Relaxed crystal structures

YRh3Ga2 (P6/mmm), relaxed in r2SCAN:
{"group": "P6/mmm", "cell": {"a": 5.565, "c": 3.768}, "sites": [["Y", "1a", 0, 0, 0], ["Ga", "2c", "1/3", "2/3", 0], ["Rh", "3g", 0.5, 0, 0.5]]}

YRu3Ga2 (P6/mmm), relaxed in r2SCAN:
{"group": "P6/mmm", "cell": {"a": 5.418, "c": 4.006}, "sites": [["Y", "1a", 0, 0, 0], ["Ga", "2c", "1/3", "2/3", 0], ["Ru", "3g", 0.5, 0, 0.5]]}

YNi3Ga2 (P6/mmm), relaxed in r2SCAN:
{"group": "P6/mmm", "cell": {"a": 5.182, "c": 3.773}, "sites": [["Y", "1a", 0, 0, 0], ["Ga", "2c", "1/3", "2/3", 0], ["Ni", "3g", 0.5, 0, 0.5]]}

YIr2PtGa2 (Cmmm), relaxed in r2SCAN:
{"group": "Cmmm", "cell": {"a": 5.6, "b": 9.545, "c": 3.86}, "sites": [["Y", "2a", 0, 0, 0], ["Ga", "4i", 0, 0.3274, 0], ["Pt", "2c", 0.5, 0, 0.5], ["Ir", "4f", 0.25, 0.25, 0.5]]}

YRh2PtGa2 (Cmmm), relaxed in r2SCAN:
{"group": "Cmmm", "cell": {"a": 5.581, "b": 9.575, "c": 3.827}, "sites": [["Y", "2a", 0, 0, 0], ["Ga", "4i", 0, 0.3274, 0], ["Pt", "2c", 0.5, 0, 0.5], ["Rh", "4f", 0.25, 0.25, 0.5]]}
